Relaxed point defects in Sn3GeTe4 (R3m)

Each is one defect in a periodic cell, named by the atoms that it adds and removes. Nearby atoms may have rearranged, and its site needn't be the most stable one. Unless it was free, the lattice is the bulk crystal's, which may come from another functional.

One Sn vacancy (Ge8Sn23Te32), relaxed in r2SCAN+rVV10:
63
Lattice="-8.8192 5.0917 7.4074 -8.8192 -5.0917 -7.4074 0 0 22.2221" pbc="T T T"
Te -8.818 -5.085 -5.391
Sn -6.634 -3.803 -3.694
Te -4.412 -2.544 -1.681
Te -8.82 -2.619 -1.639
Sn -11.022 -1.278 0.009
Sn -6.617 -1.271 0.034
Sn -2.206 -1.25 0.031
Te -8.817 -0.001 2.027
Te -13.234 -0.083 2.07
Te -4.407 -0.095 2.079
Sn -8.807 -2.564 3.733
Sn -11.033 1.278 3.727
Sn -6.593 1.272 3.733
Sn -2.201 1.26 3.777
Te -8.821 -5.087 5.735
Te -4.415 2.546 5.735
Te -10.95 -1.231 5.777
Te -6.673 -1.239 5.767
Te -8.818 2.461 5.777
Ge -8.808 -0.006 7.191
Ge -0.074 -0.04 7.155
Sn -11.032 -3.81 7.44
Sn -4.332 -0.069 7.405
Sn -13.249 -0.011 7.438
Sn -6.626 3.821 7.44
Te -8.82 -2.628 9.466
Te -15.35 1.318 9.487
Te -11.087 1.309 9.46
Te -6.544 1.314 9.466
Te -2.273 1.308 9.47
Ge -8.814 -5.065 10.879
Ge -13.211 2.535 10.911
Ge -4.43 2.528 10.879
Sn -15.42 -1.269 11.184
Sn -11.018 -1.251 11.158
Sn -6.647 -1.254 11.183
Sn -8.835 2.53 11.158
Te -8.849 0.017 13.114
Te -11.097 -3.769 13.167
Te -6.551 -3.777 13.178
Te -13.19 -0.073 13.169
Te -4.414 -0.076 13.178
Te -10.941 3.821 13.169
Te -6.694 3.857 13.167
Ge -13.231 -2.461 14.562
Ge -4.432 -2.533 14.582
Sn -8.851 -2.474 14.805
Sn -15.335 1.24 14.813
Sn -6.693 1.264 14.805
Te -13.222 2.542 16.833
Te -4.415 2.541 16.831
Te -15.498 -1.231 16.877
Te -10.963 -1.227 16.859
Te -6.692 -1.228 16.867
Te -2.136 -1.227 16.885
Te -8.829 2.47 16.859
Ge -8.884 0.037 18.248
Sn -13.18 0.016 18.482
Sn -4.433 0.009 18.528
Sn -11.013 3.769 18.482
Te -11.094 1.313 20.577
Te -6.552 1.31 20.583
Sn -8.814 2.546 22.231

One interstitial H atom (Ge6HSn18Te24, charge +1), loosely relaxed in r2SCAN+rVV10:
49
Lattice="0 -10.1835 -3.7037 0 0 11.111 -13.2288 -2.5459 -3.7037" pbc="T T T"
Te -10.966 -8.776 -5.092
Ge -13.202 -7.576 -4.386
Sn -11.149 -11.489 -3.758
Sn -6.719 -11.463 -3.776
Sn -8.767 -7.392 -3.514
H -13.209 -7.204 -2.885
Te -8.983 -10.445 -1.997
Te -4.562 -2.837 -1.974
Te -4.55 -10.542 -1.89
Te -8.97 -2.902 -1.896
Te -2.119 -6.259 -1.374
Te -10.856 -6.244 -1.283
Te -6.593 -6.225 -1.318
Ge -13.191 -12.546 -0.109
Sn -11.116 -8.916 -0.077
Sn -6.703 -8.898 -0.078
Sn -2.296 -8.963 -0.048
Ge -8.795 -4.964 -0.04
Sn -2.334 -1.3 -0.013
Sn -4.43 -4.861 0.186
Te -4.575 -7.918 1.727
Te -8.954 -8 1.796
Te -0.138 -7.908 1.762
Te -0.17 -0.333 1.775
Te -10.99 -3.648 2.349
Te -10.876 -11.368 2.377
Te -6.601 -11.323 2.391
Te -6.489 -3.704 2.398
Te -2.256 -3.683 2.49
Sn -11.066 -6.339 3.532
Ge -8.798 -10.083 3.626
Sn -6.731 -6.379 3.634
Sn -2.323 -6.378 3.665
Ge -4.437 -2.415 3.694
Sn -13.219 -10.069 3.812
Sn -8.801 -2.324 3.833
Sn -4.418 -9.979 3.857
Sn -0.002 -2.386 3.89
Te -8.989 -5.375 5.429
Te -4.564 -5.473 5.52
Te -0.163 -5.423 5.455
Te -6.476 -8.79 6.114
Te -2.204 -8.83 6.096
Te -2.063 -1.104 6.066
Sn -2.347 -3.818 7.243
Sn -6.715 -3.808 7.343
Ge -4.389 -7.553 7.356
Sn -11.109 -3.83 7.37
Te -0.13 -2.787 9.066

One interstitial H atom (Ge6HSn18Te24, charge -1), relaxed in r2SCAN+rVV10:
49
Lattice="0 -10.1835 -3.7037 0 0 11.111 -13.2288 -2.5459 -3.7037" pbc="T T T"
Te -11.053 -8.783 -5.151
Sn -11.165 -11.462 -3.85
Ge -4.488 -7.98 -3.82
Sn -8.818 -7.503 -3.682
Te -9.008 -10.487 -2.08
Te -4.612 -10.373 -2.143
Te -9.012 -2.961 -2.032
Te -2.108 -6.308 -1.454
Te -6.512 -6.28 -1.389
Te -10.805 -6.259 -1.343
Ge -0.021 -5.009 -0.205
Ge -12.962 -12.465 -0.109
Sn -6.703 -8.962 -0.15
Sn -2.355 -8.993 -0.135
Sn -11.122 -8.927 -0.13
Ge -8.737 -4.978 -0.131
Sn -6.767 -1.354 -0.123
Sn -2.348 -1.36 -0.076
Sn -4.339 -4.911 0.073
Sn -13.115 -4.869 0.188
Te -8.993 -8.029 1.721
Te -4.605 -7.988 1.653
Te -0.142 -7.938 1.668
Te -0.197 -0.356 1.683
Te -10.877 -11.383 2.332
Te -10.795 -3.646 2.349
Te -6.604 -11.308 2.425
Te -6.143 -3.451 2.672
Te -2.213 -3.523 2.661
Sn -11.179 -6.341 3.534
Sn -6.682 -6.23 3.54
Ge -8.84 -10.051 3.606
Sn -2.387 -6.321 3.594
Sn -4.355 -10.004 3.816
Sn -8.64 -2.281 3.832
Ge -4.184 -2.099 4.128
Te -9.052 -5.418 5.336
Te -0.213 -5.46 5.365
H -4.02 -3.138 5.418
Te -4.612 -5.747 5.526
Te -6.648 -8.954 5.828
Te -2.12 -8.917 5.948
Te -1.823 -1.028 6.155
Sn -2.481 -3.782 7.032
Sn -11.186 -3.892 7.245
Sn -6.739 -3.863 7.239
Sn -0.004 -7.546 7.464
Te -0.273 -2.988 9.03
Te -4.615 -2.898 9.016

One interstitial H atom (Ge6HSn18Te24, atomic moments summing to 0.6 μB), loosely relaxed in r2SCAN+rVV10:
49
Lattice="0 -10.1835 -3.7037 0 0 11.111 -13.2288 -2.5459 -3.7037" pbc="T T T"
Te -10.814 -8.805 -5.127
Ge -13.215 -7.66 -4.398
Sn -6.721 -11.46 -3.792
Sn -11.142 -11.442 -3.775
Sn -8.729 -7.429 -3.538
H -13.187 -7.232 -2.871
Te -8.986 -10.466 -1.979
Te -4.565 -2.822 -1.974
Te -4.56 -10.538 -1.901
Te -8.977 -2.896 -1.892
Te -2.31 -6.33 -1.503
Te -10.855 -6.244 -1.291
Te -6.603 -6.214 -1.297
Ge -13.205 -12.516 -0.102
Sn -11.116 -8.918 -0.078
Sn -6.705 -8.889 -0.061
Sn -2.316 -8.923 -0.105
Ge -8.806 -4.964 -0.034
Sn -2.32 -1.307 -0.014
Sn -4.413 -4.883 0.158
Te -4.577 -7.911 1.744
Te -0.152 -7.879 1.748
Te -8.961 -7.992 1.797
Te -0.174 -0.323 1.782
Te -10.875 -11.374 2.388
Te -6.596 -11.323 2.373
Te -6.477 -3.718 2.39
Te -11.007 -3.639 2.372
Te -2.249 -3.671 2.485
Ge -8.801 -10.068 3.643
Sn -11.101 -6.33 3.581
Sn -6.72 -6.378 3.65
Sn -2.322 -6.362 3.664
Ge -4.437 -2.413 3.688
Sn -13.223 -10.057 3.836
Sn -4.405 -9.989 3.845
Sn -8.801 -2.352 3.853
Sn -0.004 -2.377 3.895
Te -4.558 -5.458 5.535
Te -8.997 -5.356 5.45
Te -0.164 -5.418 5.462
Te -6.47 -8.806 6.091
Te -2.192 -8.833 6.094
Te -2.064 -1.104 6.087
Sn -6.717 -3.794 7.345
Sn -2.317 -3.797 7.272
Ge -4.36 -7.549 7.374
Sn -11.106 -3.848 7.361
Te -0.131 -2.773 9.116

One Ge vacancy (Ge7Sn24Te32), relaxed in r2SCAN+rVV10:
63
Lattice="-8.8192 5.0917 7.4074 -8.8192 -5.0917 -7.4074 0 0 22.2221" pbc="T T T"
Sn -6.639 -3.833 -3.617
Te -8.819 -2.454 -1.743
Te -4.409 -2.545 -1.682
Sn -10.968 -1.303 -0.001
Sn -6.671 -1.303 -0.001
Sn -2.203 -1.272 0.041
Te -8.819 0.006 2.021
Te 0 0 2.02
Te -6.534 -3.772 2.05
Te -13.246 -0.061 2.08
Te -4.393 -0.061 2.08
Ge -4.313 -2.49 3.59
Sn -8.819 -2.604 3.658
Sn -11.047 1.264 3.725
Sn -6.591 1.264 3.725
Sn -2.181 1.259 3.79
Te -2.285 -1.319 5.664
Te -4.41 2.546 5.725
Te -10.938 -1.23 5.771
Te -6.7 -1.23 5.771
Te -8.819 2.474 5.77
Ge -8.819 0.01 7.187
Sn -6.601 -3.811 7.418
Sn -13.283 -0.034 7.406
Sn -4.355 -0.034 7.406
Sn -6.616 3.82 7.448
Te -4.415 -2.549 9.429
Te -8.819 -2.626 9.48
Te -11.069 1.318 9.487
Te -6.57 1.318 9.487
Te -2.285 1.319 9.458
Ge -4.507 2.602 10.997
Sn -11.02 -1.248 11.132
Sn -6.618 -1.248 11.132
Sn -2.155 -1.244 11.065
Sn -8.819 2.574 11.198
Te -8.819 -0.001 13.133
Te 0 0 13.13
Te -6.535 3.773 13.071
Te -6.553 -3.783 13.177
Te -13.234 -0.096 13.178
Te -4.404 -0.096 13.178
Ge -4.419 -2.551 14.594
Sn -11.026 1.337 14.814
Sn -6.612 1.337 14.814
Sn -2.218 1.28 14.825
Sn -8.819 -2.547 14.856
Te -4.404 2.543 16.836
Te -10.962 -1.257 16.895
Te -6.676 -1.257 16.895
Te -2.136 -1.233 16.887
Te -8.819 2.453 16.865
Ge 0 0 18.298
Ge -8.819 -0.112 18.405
Sn -13.209 -0.016 18.54
Sn -4.429 -0.016 18.54
Sn -6.664 3.848 18.473
Te -11.104 1.326 20.585
Te -6.534 1.326 20.585
Te -2.267 1.309 20.584
Ge -4.401 2.541 22.002
Sn -8.819 2.531 22.232
Te -6.683 3.859 24.295
